Relaxed point defects in Ga2MoO6 (P42/mnm)

Each is one defect in a periodic cell, named by the atoms that it adds and removes. Nearby atoms may have rearranged, and its site needn't be the most stable one. Unless it was free, the lattice is the bulk crystal's, which may come from another functional.

One interstitial Ag atom (AgGa20Mo10O60, charge +3), loosely relaxed in HSE06:
91
Lattice="4.58 0 -8.8531 9.1599 4.58 0 4.58 -9.1599 0" pbc="T T T"
O 10.523 -3.237 -8.831
O 7.727 -1.316 -8.673
O 8.267 -8.311 -7.472
O 14.653 -5.503 -7.493
O 12.872 -3.732 -7.47
Ga 6.641 -2.762 -7.464
O 14.598 -0.855 -7.508
O 12.833 0.907 -7.489
Ga 11.396 -6.537 -7.403
O 9.969 -5.369 -7.402
O 8.235 -3.703 -7.408
Ga 11.443 -2.367 -7.376
Ga 15.95 -2.253 -7.432
O 5.319 -1.093 -7.39
O 10.044 -0.873 -7.43
O 8.485 1.044 -7.364
Ga 11.541 2.391 -7.35
Ag 6.916 -0.052 -7.339
O 6.054 1.282 -6.074
O 7.742 -5.984 -5.875
Ga 13.831 -4.56 -5.891
Ga 9.159 -4.498 -5.884
O 15.166 -3.181 -5.887
O 12.331 -1.398 -5.887
Ga 4.489 -0.036 -5.86
Ga 13.688 -0.033 -5.875
O 10.685 1.437 -5.851
O 12.331 -5.945 -5.833
O 5.941 -3.266 -5.818
O 10.59 -3.156 -5.816
Ga 9.389 0.084 -5.833
O 12.331 3.197 -5.816
O 7.891 -1.421 -5.605
O 8.274 -8.192 -4.456
Mo 6.926 -6.778 -4.467
O 10.105 -5.593 -4.487
O 8.254 0.95 -4.455
O 10.106 3.639 -4.464
O 5.513 -5.542 -4.447
O 8.226 -3.719 -4.407
O 12.863 -3.619 -4.432
Mo 6.903 -2.258 -4.442
Mo 11.502 -2.308 -4.391
O 5.517 -0.959 -4.426
O 10.142 -0.896 -4.393
O 12.823 0.929 -4.396
Mo 6.978 2.357 -4.359
Mo 11.479 2.254 -4.339
Ga 13.921 -4.528 -3.062
O 10.567 -3.194 -3.078
O 6.009 1.378 -3.064
O 6.033 -7.746 -3.001
O 7.768 -6.017 -3.012
O 12.391 -5.934 -3.047
Ga 4.643 -4.572 -3.007
Ga 9.175 -4.629 -3.012
O 5.973 -3.24 -2.951
O 7.719 -1.459 -2.957
O 3.192 -1.358 -2.966
O 12.37 -1.352 -2.999
Ga 9.105 -0.063 -2.999
Ga 4.554 0.044 -3.042
O 10.521 1.424 -3.049
O 10.066 -5.518 -1.453
O 12.738 -3.639 -1.521
Ga 6.889 -2.484 -1.476
Ga 11.357 -2.148 -1.471
O 9.954 -0.909 -1.461
O 8.196 0.877 -1.459
Ga 6.874 2.31 -1.473
Ga 6.897 -6.952 -1.448
O 5.44 -5.473 -1.384
O 8.329 -3.747 -1.438
Ga 2.214 -2.149 -1.396
O 5.491 -0.959 -1.43
O 10.004 3.76 -1.422
O 3.636 -3.573 -1.311
O 3.728 0.845 -1.338
Mo 13.523 -4.413 -0.151
O 10.432 1.327 -0.166
Mo 4.536 -4.557 -0.089
Mo 4.847 -0.02 -0.093
O 5.814 -7.742 -0.042
O 3.184 -5.941 -0.009
O 7.772 -5.943 -0.044
Mo 9.193 -4.584 -0.011
O 10.526 -3.228 -0.042
O 7.745 -1.4 -0.021
Mo 9.005 -0.046 -0.031
O 6.021 1.333 -0.003
O 7.771 3.259 -0.049

One interstitial Ag atom (AgGa20Mo10O60, charge +2, atomic moments summing to 0.9 μB), relaxed in HSE06:
91
Lattice="4.58 0 -8.8531 9.1599 4.58 0 4.58 -9.1599 0" pbc="T T T"
O 15.142 -3.15 -8.85
O 12.525 -5.918 -8.793
O 15.042 1.322 -8.839
O 10.337 1.436 -8.74
O 8.352 -8.279 -7.474
O 12.899 -3.676 -7.456
O 5.455 -0.884 -7.458
O 9.996 -0.918 -7.484
O 14.62 -0.916 -7.469
Ag 10.668 -7.421 -7.409
O 14.684 -5.393 -7.399
O 9.959 -5.341 -7.439
O 8.213 -3.621 -7.448
Ga 6.777 -2.369 -7.392
Ga 11.474 -2.292 -7.407
Ga 16.168 -2.201 -7.376
O 8.118 0.722 -7.417
O 12.847 0.8 -7.432
Ga 11.557 2.145 -7.372
Ga 8.886 2.372 -7.394
O 10.342 1.462 -5.984
Ga 8.982 -4.497 -5.891
Ga 13.825 -4.43 -5.871
O 10.517 -3.155 -5.872
O 15.173 -3.097 -5.897
O 12.323 -1.442 -5.862
Ga 4.428 -0.113 -5.873
Ga 9.13 -0.058 -5.853
Ga 13.675 -0.063 -5.892
O 12.275 3.088 -5.865
O 7.768 -5.968 -5.837
O 12.477 -6.032 -5.849
O 5.908 -3.214 -5.812
O 7.716 -1.433 -5.789
O 5.845 1.272 -5.455
Mo 11.493 -6.814 -4.491
O 10.15 -5.456 -4.506
O 12.749 -3.693 -4.465
O 12.699 0.909 -4.476
O 8.113 -8.283 -4.443
Mo 6.763 -6.873 -4.368
O 5.494 -5.479 -4.418
O 8.19 -3.659 -4.369
Mo 6.78 -2.3 -4.447
Mo 11.348 -2.333 -4.445
O 5.409 -0.986 -4.392
O 10.055 -0.951 -4.425
O 8.199 0.916 -4.423
O 10.084 3.66 -4.435
Mo 11.432 2.319 -4.341
O 5.846 -7.794 -3.171
Ga 9.196 -4.67 -3.062
O 3.142 -1.424 -3.059
O 12.36 -1.408 -3.053
Ga 4.599 0.19 -3.052
O 7.788 -6.02 -2.972
O 12.287 -6.046 -2.957
Ga 13.608 -4.655 -3.046
Ga 4.501 -4.542 -2.995
O 5.931 -3.194 -2.994
O 10.546 -3.176 -3.029
O 7.698 -1.401 -3.006
Ga 9.045 -0.02 -2.988
O 10.467 1.346 -3.047
O 5.959 1.449 -2.942
O 8.237 -3.657 -1.455
Ga 2.177 -2.502 -1.455
Ga 6.835 -2.292 -1.505
Ga 11.557 -2.188 -1.499
O 5.468 -0.902 -1.451
O 10.003 3.541 -1.453
Ga 7.078 -6.775 -1.355
O 5.516 -5.416 -1.413
O 10.071 -5.383 -1.4
O 12.701 -3.8 -1.439
O 3.646 -3.684 -1.446
O 10.045 -0.921 -1.443
O 3.696 0.85 -1.419
Ga 6.722 2.22 -1.417
O 8.198 0.85 -1.339
O 5.844 -7.879 -0.464
Mo 9.2 -4.315 -0.122
O 3.156 -1.411 -0.06
Mo 4.526 -0.252 -0.095
Mo 9.08 4.435 -0.149
O 3.27 -5.953 -0.032
Mo 4.677 -4.586 -0.024
O 5.948 -3.182 -0.017
O 7.783 -1.419 -0.031
Mo 9.151 -0.097 -0.035
O 7.772 3.151 -0.011

One interstitial Ag atom (AgGa20Mo10O60, charge +1), loosely relaxed in HSE06:
91
Lattice="4.58 0 -8.8531 9.1599 4.58 0 4.58 -9.1599 0" pbc="T T T"
O 15.132 -3.154 -8.852
O 12.517 -5.934 -8.793
O 10.35 1.432 -8.756
O 8.288 -8.309 -7.471
O 12.879 -3.685 -7.454
O 10.027 -0.952 -7.487
O 14.632 -0.923 -7.471
Ag 10.676 -7.091 -7.373
O 14.668 -5.4 -7.399
O 9.924 -5.141 -7.41
O 8.166 -3.575 -7.437
Ga 6.754 -2.347 -7.407
Ga 11.489 -2.282 -7.415
Ga 16.157 -2.205 -7.375
O 5.45 -0.904 -7.445
O 8.177 0.692 -7.406
O 12.853 0.792 -7.439
Ga 11.592 2.196 -7.417
Ga 8.869 2.369 -7.367
O 10.384 1.457 -5.986
Ga 8.908 -4.459 -5.892
Ga 13.798 -4.457 -5.861
O 10.521 -3.142 -5.851
O 15.151 -3.115 -5.885
O 12.336 -1.457 -5.863
Ga 4.422 -0.097 -5.899
Ga 9.174 -0.072 -5.854
Ga 13.671 -0.085 -5.902
O 12.292 3.087 -5.866
O 7.761 -5.98 -5.843
O 12.506 -6.035 -5.828
O 5.905 -3.222 -5.808
O 7.721 -1.43 -5.755
O 5.871 1.172 -5.466
O 10.134 -5.506 -4.528
Mo 6.75 -2.29 -4.455
O 12.716 0.899 -4.478
Mo 6.866 2.269 -4.503
O 8.121 -8.285 -4.445
Mo 6.75 -6.898 -4.37
O 5.498 -5.487 -4.423
O 12.76 -3.702 -4.437
Mo 11.36 -2.367 -4.436
O 5.4 -1.008 -4.373
O 10.072 -0.955 -4.42
O 8.218 0.902 -4.425
Mo 11.429 2.305 -4.359
O 10.091 3.65 -4.427
O 8.186 -3.67 -4.349
O 5.85 -7.801 -3.162
Ga 9.196 -4.702 -3.08
O 3.148 -1.431 -3.067
O 10.485 1.327 -3.065
O 12.267 -6.065 -2.977
O 7.779 -6.03 -2.973
Ga 13.593 -4.713 -3.008
Ga 4.511 -4.553 -3.005
O 5.933 -3.198 -2.982
O 10.538 -3.191 -3.037
O 7.706 -1.407 -3.001
O 12.364 -1.404 -3.042
Ga 9.066 -0.052 -2.998
Ga 4.577 0.178 -3.034
O 5.959 1.43 -2.931
Ga 2.155 -2.448 -1.47
Ga 6.84 -2.26 -1.514
Ga 11.589 -2.198 -1.488
O 9.972 3.517 -1.483
Ga 7.066 -6.778 -1.358
O 5.518 -5.444 -1.416
O 10.044 -5.386 -1.421
O 12.689 -3.802 -1.442
O 3.628 -3.663 -1.439
O 8.222 -3.657 -1.431
O 5.465 -0.882 -1.437
O 10.072 -0.942 -1.43
O 8.217 0.821 -1.365
O 3.673 0.852 -1.426
Ga 6.771 2.266 -1.42
O 5.835 -7.959 -0.46
Mo 4.664 -4.541 -0.059
Mo 9.199 -4.319 -0.125
O 5.944 -3.16 -0.051
O 3.151 -1.389 -0.068
Mo 4.523 -0.222 -0.068
Mo 9.156 4.528 -0.113
O 3.293 -5.951 -0.015
O 7.796 -1.418 -0.037
Mo 9.159 -0.083 -0.047
O 10.458 1.325 -0.004
O 7.782 3.15 -0.032

One interstitial Al atom (AlGa20Mo10O60, charge +3), loosely relaxed in r2SCAN:
91
Lattice="4.58 0 -8.8531 9.1599 4.58 0 4.58 -9.1599 0" pbc="T T T"
O 12.317 3.242 -8.851
O 12.339 -1.359 -8.845
Mo 13.691 -0.003 -8.842
O 10.584 1.334 -8.831
O 10.664 -7.965 -8.681
O 7.658 -1.19 -8.672
O 12.88 -3.702 -7.452
O 8.277 -8.249 -7.439
Ga 11.513 -6.58 -7.393
O 10.021 -5.452 -7.413
O 14.64 -5.509 -7.448
O 8.301 -3.696 -7.416
Ga 6.802 -2.579 -7.368
Ga 11.469 -2.342 -7.393
Ga 16.003 -2.246 -7.392
O 5.387 -0.974 -7.39
O 10.041 -0.915 -7.424
O 14.605 -0.872 -7.437
O 12.842 0.93 -7.429
O 8.353 0.973 -7.38
Al 6.866 0.004 -7.34
Ga 11.455 2.296 -7.324
O 7.599 -1.23 -5.999
O 6.127 1.226 -6.002
Ga 9.154 -4.571 -5.885
Ga 13.802 -4.549 -5.877
O 15.162 -3.177 -5.865
O 12.316 -1.383 -5.86
Ga 4.487 -0.014 -5.853
Ga 13.69 -0.013 -5.854
O 7.729 -5.934 -5.846
O 12.353 -5.918 -5.812
O 5.964 -3.248 -5.793
O 10.588 -3.213 -5.839
Ga 9.237 -0.013 -5.838
O 10.599 1.362 -5.812
O 12.308 3.195 -5.818
O 10.055 -5.587 -4.468
O 8.268 -3.567 -4.455
O 8.261 -8.183 -4.443
Mo 6.87 -6.807 -4.412
O 5.46 -5.535 -4.404
O 12.865 -3.62 -4.418
Mo 6.826 -2.286 -4.372
Mo 11.461 -2.322 -4.423
O 5.469 -0.951 -4.411
O 10.043 -0.971 -4.401
O 8.256 0.94 -4.417
O 12.824 0.938 -4.391
Mo 6.911 2.287 -4.405
Mo 11.44 2.263 -4.369
O 10.088 3.642 -4.437
O 6.022 -7.79 -2.962
O 7.759 -5.942 -3.02
O 12.346 -5.949 -3.041
Ga 4.546 -4.601 -2.967
Ga 9.184 -4.59 -3.003
Ga 13.816 -4.576 -3.02
O 5.983 -3.228 -3.009
O 10.594 -3.233 -3.004
O 7.721 -1.368 -2.997
O 12.308 -1.36 -2.988
Ga 4.518 0.037 -3.012
Ga 9.157 0 -2.962
O 5.989 1.351 -3.022
O 10.545 1.405 -2.98
O 3.171 -1.358 -2.945
O 8.333 -3.686 -1.455
Ga 11.388 -2.205 -1.461
Ga 6.86 2.272 -1.49
Ga 6.875 -6.968 -1.405
O 5.455 -5.553 -1.389
O 10.081 -5.514 -1.436
O 3.695 -3.603 -1.377
O 12.86 -3.593 -1.446
Ga 6.947 -2.373 -1.436
Ga 2.283 -2.181 -1.385
O 5.467 -1 -1.423
O 9.982 -0.906 -1.427
O 3.75 0.886 -1.384
O 8.24 0.926 -1.417
O 9.995 3.703 -1.395
O 7.791 -5.92 -0.066
Mo 13.525 -4.546 -0.078
Mo 4.791 -0.038 -0.069
O 3.177 -5.913 -0.001
Mo 4.577 -4.584 -0.047
Mo 9.216 -4.574 -0.013
O 5.989 -3.255 -0.008
O 10.565 -3.223 -0.011
O 10.527 1.345 -0.046

One interstitial Al atom (AlGa20Mo10O60, charge +3), loosely relaxed in HSE06:
91
Lattice="4.58 0 -8.8531 9.1599 4.58 0 4.58 -9.1599 0" pbc="T T T"
O 7.768 -5.916 -8.842
Mo 13.681 0.022 -8.838
O 10.553 1.339 -8.826
O 10.652 -7.968 -8.669
O 7.673 -1.193 -8.665
O 8.258 -8.262 -7.464
O 14.652 -5.492 -7.482
O 12.881 -3.726 -7.475
O 14.607 -0.848 -7.468
O 12.822 0.917 -7.459
Ga 11.499 -6.566 -7.382
O 10.021 -5.429 -7.413
O 8.312 -3.717 -7.413
Ga 6.825 -2.601 -7.35
Ga 11.5 -2.345 -7.402
Ga 15.971 -2.249 -7.4
O 5.382 -0.957 -7.378
O 10.06 -0.909 -7.438
O 8.355 0.947 -7.359
Al 6.862 0.002 -7.327
Ga 11.457 2.304 -7.313
O 7.591 -1.254 -5.979
O 6.124 1.244 -5.984
Ga 9.158 -4.57 -5.889
Ga 13.808 -4.533 -5.868
O 15.143 -3.158 -5.876
O 12.337 -1.39 -5.85
Ga 4.483 -0.041 -5.86
Ga 13.693 -0.014 -5.85
O 7.719 -5.956 -5.84
O 12.359 -5.923 -5.808
O 5.949 -3.244 -5.792
O 10.61 -3.191 -5.826
Ga 9.226 -0.007 -5.837
O 10.598 1.381 -5.801
O 12.31 3.17 -5.822
O 8.232 -8.201 -4.47
O 10.074 -5.561 -4.468
O 8.246 -3.572 -4.47
Mo 6.89 -6.777 -4.416
O 5.476 -5.537 -4.399
O 12.853 -3.616 -4.39
Mo 6.805 -2.289 -4.357
Mo 11.46 -2.335 -4.429
O 5.475 -0.962 -4.387
O 10.063 -0.957 -4.417
O 8.238 0.941 -4.402
O 12.815 0.934 -4.39
Mo 11.435 2.245 -4.352
Mo 6.922 2.297 -4.397
O 10.107 3.651 -4.446
O 7.778 -5.96 -3.068
O 12.347 -5.961 -3.067
Ga 4.529 -4.619 -2.976
Ga 9.191 -4.566 -3.024
Ga 13.884 -4.565 -3.022
O 5.97 -3.235 -3.023
O 10.588 -3.185 -3.023
O 3.175 -1.379 -2.95
O 7.722 -1.403 -3.011
O 12.313 -1.359 -2.979
Ga 9.149 -0.027 -2.976
Ga 4.478 0.069 -3.03
O 5.973 1.37 -3.04
O 10.537 1.414 -3.017
O 6.032 -7.761 -2.947
O 8.325 -3.729 -1.472
Ga 11.374 -2.147 -1.458
Ga 6.836 2.251 -1.493
Ga 6.887 -7.032 -1.369
O 5.465 -5.542 -1.356
O 10.087 -5.501 -1.433
O 12.844 -3.602 -1.405
Ga 6.977 -2.41 -1.421
Ga 2.272 -2.129 -1.351
O 5.49 -1 -1.372
O 9.982 -0.86 -1.437
O 3.759 0.857 -1.397
O 8.231 0.915 -1.413
O 9.993 3.722 -1.411
O 3.686 -3.606 -1.339
O 7.808 -5.944 -0.064
Mo 4.58 -4.587 -0.07
Mo 13.503 -4.537 -0.072
Mo 4.805 -0.058 -0.059
Mo 9.231 -4.591 -0.014
O 5.986 -3.252 0.001
O 10.527 -3.212 -0.038
O 7.796 -1.368 -0.004
O 10.509 1.367 -0.038
O 7.757 3.231 -0.011

One interstitial Al atom (AlGa20Mo10O60, charge +2, atomic moments summing to 1 μB), loosely relaxed in HSE06:
91
Lattice="4.58 0 -8.8531 9.1599 4.58 0 4.58 -9.1599 0" pbc="T T T"
O 7.765 -5.913 -8.851
Mo 13.671 0.019 -8.846
O 10.576 1.343 -8.833
O 12.335 3.232 -8.849
O 10.655 -7.97 -8.694
O 7.675 -1.202 -8.666
O 8.262 -8.261 -7.464
O 14.654 -5.492 -7.489
O 12.868 -3.695 -7.494
O 14.609 -0.868 -7.455
Ga 11.496 -6.562 -7.384
O 9.997 -5.439 -7.424
O 8.301 -3.723 -7.414
Ga 6.818 -2.599 -7.356
Ga 11.478 -2.335 -7.4
Ga 15.974 -2.248 -7.396
O 5.391 -0.965 -7.39
O 10.07 -0.909 -7.435
O 8.379 0.929 -7.375
O 12.839 0.913 -7.446
Al 6.872 0.003 -7.344
Ga 11.47 2.3 -7.313
O 6.127 1.227 -6.051
O 7.596 -1.256 -5.974
O 12.372 -5.894 -5.878
Ga 9.14 -4.585 -5.882
Ga 13.761 -4.564 -5.873
O 15.13 -3.188 -5.857
Ga 4.508 -0.006 -5.869
Ga 13.706 -0.024 -5.854
O 7.705 -5.974 -5.826
O 5.954 -3.243 -5.79
O 10.594 -3.196 -5.826
O 12.332 -1.391 -5.843
Ga 9.253 0.013 -5.843
O 10.617 1.396 -5.805
O 12.32 3.191 -5.82
O 8.252 -8.193 -4.463
O 10.074 -5.568 -4.464
O 8.246 -3.579 -4.469
Mo 6.854 -6.828 -4.406
O 5.467 -5.547 -4.396
O 12.837 -3.621 -4.396
Mo 6.823 -2.27 -4.368
Mo 11.458 -2.341 -4.43
O 5.492 -0.944 -4.405
O 10.063 -0.949 -4.421
O 12.821 0.942 -4.398
O 8.246 0.957 -4.41
Mo 6.913 2.285 -4.429
O 10.103 3.639 -4.443
Mo 11.462 2.287 -4.343
O 6.003 -7.805 -2.964
O 7.752 -5.985 -3.048
O 12.344 -5.951 -2.961
Ga 4.526 -4.607 -2.981
Ga 9.168 -4.58 -3.018
Ga 13.79 -4.643 -3.02
O 5.969 -3.221 -3.035
O 10.582 -3.191 -3.025
O 3.203 -1.355 -2.96
O 7.728 -1.39 -3.018
O 12.308 -1.36 -2.989
Ga 9.174 -0.011 -2.984
Ga 4.556 0.108 -3.027
O 10.56 1.424 -3.008
O 5.991 1.368 -2.945
O 8.318 -3.711 -1.481
Ga 11.368 -2.162 -1.459
Ga 6.862 2.293 -1.526
Ga 6.879 -7.015 -1.387
O 5.452 -5.547 -1.374
O 10.047 -5.472 -1.426
O 3.688 -3.603 -1.353
O 12.841 -3.597 -1.393
Ga 6.968 -2.415 -1.428
O 5.498 -1.011 -1.364
O 9.99 -0.877 -1.441
O 3.754 0.857 -1.374
O 8.27 0.901 -1.397
O 10.005 3.707 -1.386
Ga 2.291 -2.151 -1.349
O 7.793 -5.936 -0.068
Mo 4.578 -4.594 -0.067
Mo 13.524 -4.55 -0.078
Mo 4.811 -0.032 -0.066
Mo 9.23 -4.594 -0.004
O 5.978 -3.263 -0.002
O 10.534 -3.211 -0.027
O 7.788 -1.365 -0.003
O 10.519 1.348 -0.035

One interstitial Na atom (Ga20Mo10NaO60, charge +1), loosely relaxed in r2SCAN:
91
Lattice="4.58 0 -8.8531 9.1599 4.58 0 4.58 -9.1599 0" pbc="T T T"
O 12.507 -5.975 -8.752
O 15.092 -3.148 -8.834
O 15.023 1.337 -8.841
O 10.332 1.454 -8.732
O 10.035 -0.935 -7.46
O 8.317 -8.27 -7.436
Na 10.903 -7.124 -7.389
O 14.693 -5.384 -7.387
O 9.94 -5.288 -7.418
O 12.846 -3.692 -7.419
O 8.162 -3.638 -7.432
Ga 6.771 -2.338 -7.391
Ga 11.432 -2.312 -7.405
Ga 16.12 -2.245 -7.364
O 5.478 -0.872 -7.425
O 14.637 -0.92 -7.437
O 8.137 0.693 -7.417
O 12.819 0.786 -7.414
Ga 11.61 2.234 -7.408
Ga 8.949 2.33 -7.327
O 10.345 1.474 -6.008
O 12.467 -6.048 -5.872
Ga 9.011 -4.501 -5.877
O 10.487 -3.152 -5.861
O 15.127 -3.117 -5.878
O 12.336 -1.457 -5.854
Ga 4.487 -0.069 -5.884
Ga 9.148 -0.106 -5.854
Ga 13.7 -0.07 -5.876
O 12.314 3.108 -5.854
O 7.759 -5.979 -5.825
Ga 13.767 -4.459 -5.85
O 5.887 -3.21 -5.821
O 7.733 -1.458 -5.812
O 5.836 1.284 -5.528
Mo 11.438 -6.881 -4.481
O 10.128 -5.455 -4.499
O 12.696 0.886 -4.465
O 8.128 -8.293 -4.424
Mo 6.793 -6.89 -4.365
O 5.486 -5.477 -4.396
O 8.166 -3.683 -4.365
O 12.744 -3.71 -4.42
Mo 6.788 -2.311 -4.433
Mo 11.39 -2.327 -4.424
O 5.432 -0.964 -4.4
O 10.069 -0.932 -4.407
O 8.194 0.88 -4.438
Mo 11.436 2.323 -4.359
O 10.087 3.67 -4.433
O 5.859 -7.796 -3.107
O 10.462 1.359 -3.055
O 12.302 -6.05 -2.962
O 7.801 -6.015 -2.956
Ga 9.198 -4.656 -3.037
Ga 13.634 -4.671 -2.981
Ga 4.515 -4.562 -2.971
O 5.895 -3.18 -2.977
O 10.501 -3.181 -3.004
O 3.171 -1.421 -3.025
O 7.718 -1.414 -2.994
O 12.352 -1.418 -3.027
Ga 9.066 -0.021 -2.977
Ga 4.584 0.107 -3.014
O 5.931 1.44 -2.926
O 8.187 -3.696 -1.467
Ga 2.175 -2.429 -1.458
Ga 6.817 -2.279 -1.486
Ga 11.496 -2.251 -1.481
O 10.008 3.554 -1.467
Ga 7.009 -6.778 -1.361
O 5.513 -5.448 -1.425
O 10.057 -5.4 -1.386
O 12.675 -3.794 -1.444
O 3.601 -3.695 -1.441
O 5.481 -0.87 -1.449
O 10.054 -0.922 -1.444
O 3.643 0.847 -1.415
O 8.179 0.82 -1.371
Ga 6.801 2.273 -1.422
O 5.815 -7.892 -0.387
Mo 13.741 -4.591 -0.088
Mo 9.153 -4.356 -0.1
Mo 4.501 -0.202 -0.061
O 3.246 -5.983 -0.026
Mo 4.619 -4.598 -0.003
O 5.918 -3.181 -0.034
O 3.161 -1.436 -0.045
O 7.791 -1.45 -0.019
Mo 9.146 -0.079 -0.015
O 7.793 3.148 -0.016

One interstitial Na atom (Ga20Mo10NaO60, charge +1), loosely relaxed in HSE06:
91
Lattice="4.58 0 -8.8531 9.1599 4.58 0 4.58 -9.1599 0" pbc="T T T"
O 15.116 -3.167 -8.832
O 15.029 1.312 -8.833
O 12.507 -5.954 -8.738
O 10.355 1.439 -8.738
O 8.354 -8.265 -7.458
O 10.02 -0.952 -7.477
O 14.62 -0.935 -7.455
Na 10.883 -7.11 -7.387
O 14.669 -5.374 -7.372
O 9.911 -5.261 -7.426
O 12.856 -3.688 -7.434
O 8.171 -3.604 -7.428
Ga 6.755 -2.359 -7.389
Ga 11.458 -2.308 -7.404
Ga 16.16 -2.216 -7.36
O 5.47 -0.884 -7.437
O 8.159 0.7 -7.407
O 12.852 0.781 -7.417
Ga 11.636 2.21 -7.415
Ga 8.959 2.334 -7.347
O 10.363 1.467 -6
O 12.436 -6.073 -5.859
Ga 8.947 -4.491 -5.873
Ga 13.785 -4.444 -5.859
O 15.152 -3.109 -5.873
Ga 4.457 -0.078 -5.891
Ga 13.676 -0.08 -5.878
O 12.299 3.108 -5.856
O 7.746 -5.97 -5.83
O 5.896 -3.213 -5.794
O 10.504 -3.163 -5.846
O 12.321 -1.46 -5.843
O 7.719 -1.44 -5.764
Ga 9.152 -0.072 -5.848
O 5.856 1.258 -5.51
Mo 11.438 -6.882 -4.505
O 10.122 -5.483 -4.5
O 12.694 0.901 -4.474
O 8.127 -8.267 -4.429
Mo 6.753 -6.895 -4.352
O 5.481 -5.485 -4.4
O 12.744 -3.709 -4.437
Mo 11.359 -2.352 -4.432
Mo 6.765 -2.291 -4.439
O 5.418 -0.974 -4.376
O 10.059 -0.955 -4.417
O 8.196 0.894 -4.416
Mo 11.43 2.322 -4.352
O 10.069 3.646 -4.436
O 8.175 -3.667 -4.35
O 5.846 -7.805 -3.155
Ga 9.189 -4.682 -3.062
O 3.146 -1.421 -3.073
O 10.472 1.34 -3.058
O 12.273 -6.057 -2.961
Ga 13.588 -4.713 -3.002
Ga 4.493 -4.543 -2.987
O 5.914 -3.189 -2.981
O 10.524 -3.187 -3.021
O 7.702 -1.415 -2.988
O 12.348 -1.415 -3.041
Ga 9.056 -0.036 -2.986
Ga 4.593 0.188 -3.022
O 7.767 -6.016 -2.947
O 5.958 1.443 -2.918
Ga 2.141 -2.477 -1.451
Ga 6.815 -2.27 -1.493
Ga 11.553 -2.224 -1.486
O 10.001 3.538 -1.458
O 5.502 -5.449 -1.394
O 10.027 -5.392 -1.391
O 12.7 -3.793 -1.437
O 3.615 -3.677 -1.443
O 8.197 -3.668 -1.416
O 5.462 -0.875 -1.436
O 10.055 -0.945 -1.427
O 3.667 0.847 -1.411
Ga 6.791 2.273 -1.406
Ga 7.078 -6.773 -1.327
O 8.213 0.816 -1.347
O 5.834 -7.914 -0.401
Mo 13.763 -4.592 -0.103
Mo 9.18 -4.336 -0.108
O 3.161 -1.409 -0.053
Mo 4.514 -0.233 -0.055
O 3.252 -5.953 -0.024
Mo 4.646 -4.582 -0.018
O 5.917 -3.179 -0.032
O 7.78 -1.429 -0.019
Mo 9.151 -0.105 -0.028
O 7.787 3.169 -0.02

One interstitial Na atom (Ga20Mo10NaO60, atomic moments summing to 1 μB), loosely relaxed in HSE06:
91
Lattice="4.58 0 -8.8531 9.1599 4.58 0 4.58 -9.1599 0" pbc="T T T"
O 15.094 -3.173 -8.836
O 15.02 1.312 -8.842
O 12.506 -5.963 -8.745
O 10.343 1.45 -8.723
O 8.348 -8.262 -7.455
O 14.61 -0.94 -7.464
Na 10.907 -7.098 -7.386
O 14.66 -5.364 -7.369
O 9.909 -5.269 -7.433
O 12.825 -3.671 -7.438
O 8.165 -3.631 -7.43
Ga 6.754 -2.384 -7.384
Ga 11.407 -2.275 -7.418
Ga 16.143 -2.238 -7.366
O 10.039 -0.968 -7.387
O 5.463 -0.885 -7.443
O 12.849 0.783 -7.414
Ga 11.644 2.222 -7.41
Ga 8.971 2.328 -7.351
O 8.169 0.701 -7.321
O 10.397 1.491 -5.972
O 12.455 -6.058 -5.854
Ga 8.94 -4.503 -5.879
Ga 13.784 -4.453 -5.858
O 15.153 -3.118 -5.87
Ga 4.461 -0.067 -5.886
Ga 9.184 -0.107 -5.863
Ga 13.715 -0.057 -5.877
O 12.317 3.12 -5.855
O 7.741 -5.982 -5.838
O 5.904 -3.22 -5.805
O 10.503 -3.181 -5.818
O 7.703 -1.473 -5.783
O 12.34 -1.454 -5.815
O 5.865 1.264 -5.519
O 10.13 -5.484 -4.52
Mo 11.384 -2.343 -4.458
O 12.695 0.889 -4.475
Mo 6.872 2.27 -4.499
O 8.148 -8.263 -4.42
O 5.486 -5.5 -4.404
O 12.759 -3.701 -4.432
Mo 6.787 -2.277 -4.419
O 5.435 -0.971 -4.398
O 10.066 -0.956 -4.401
O 8.205 0.886 -4.423
Mo 11.423 2.306 -4.37
O 10.077 3.654 -4.427
Mo 6.783 -6.904 -4.346
O 8.19 -3.671 -4.35
O 5.863 -7.8 -3.139
Ga 9.228 -4.664 -3.074
O 3.132 -1.443 -3.082
O 7.775 -5.992 -2.968
O 12.284 -6.04 -2.962
Ga 13.605 -4.703 -2.997
Ga 4.493 -4.565 -2.995
O 5.902 -3.213 -3.007
O 10.542 -3.18 -3.003
O 7.71 -1.417 -3.004
O 12.351 -1.422 -3.022
Ga 9.072 -0.018 -2.986
Ga 4.629 0.154 -2.989
O 10.474 1.34 -3.044
O 5.977 1.471 -2.939
Ga 2.158 -2.465 -1.452
Ga 6.727 -2.22 -1.492
Ga 11.532 -2.249 -1.495
O 5.442 -0.86 -1.527
O 3.663 0.849 -1.489
O 9.999 3.54 -1.461
O 5.511 -5.471 -1.389
O 10.009 -5.381 -1.404
O 12.716 -3.793 -1.423
O 3.613 -3.691 -1.443
O 8.162 -3.64 -1.397
O 10.042 -0.941 -1.423
O 8.201 0.823 -1.356
Ga 6.783 2.292 -1.406
Ga 7.104 -6.814 -1.349
O 5.852 -7.924 -0.381
Mo 9.137 -4.327 -0.113
Mo 9.2 4.561 -0.095
O 3.238 -5.967 -0.03
Mo 4.639 -4.604 -0.034
O 5.889 -3.179 -0.04
O 3.137 -1.408 -0.044
O 7.758 -1.414 -0.028
Mo 4.474 -0.211 -0.035
Mo 9.133 -0.103 -0.034
O 7.782 3.168 -0.02
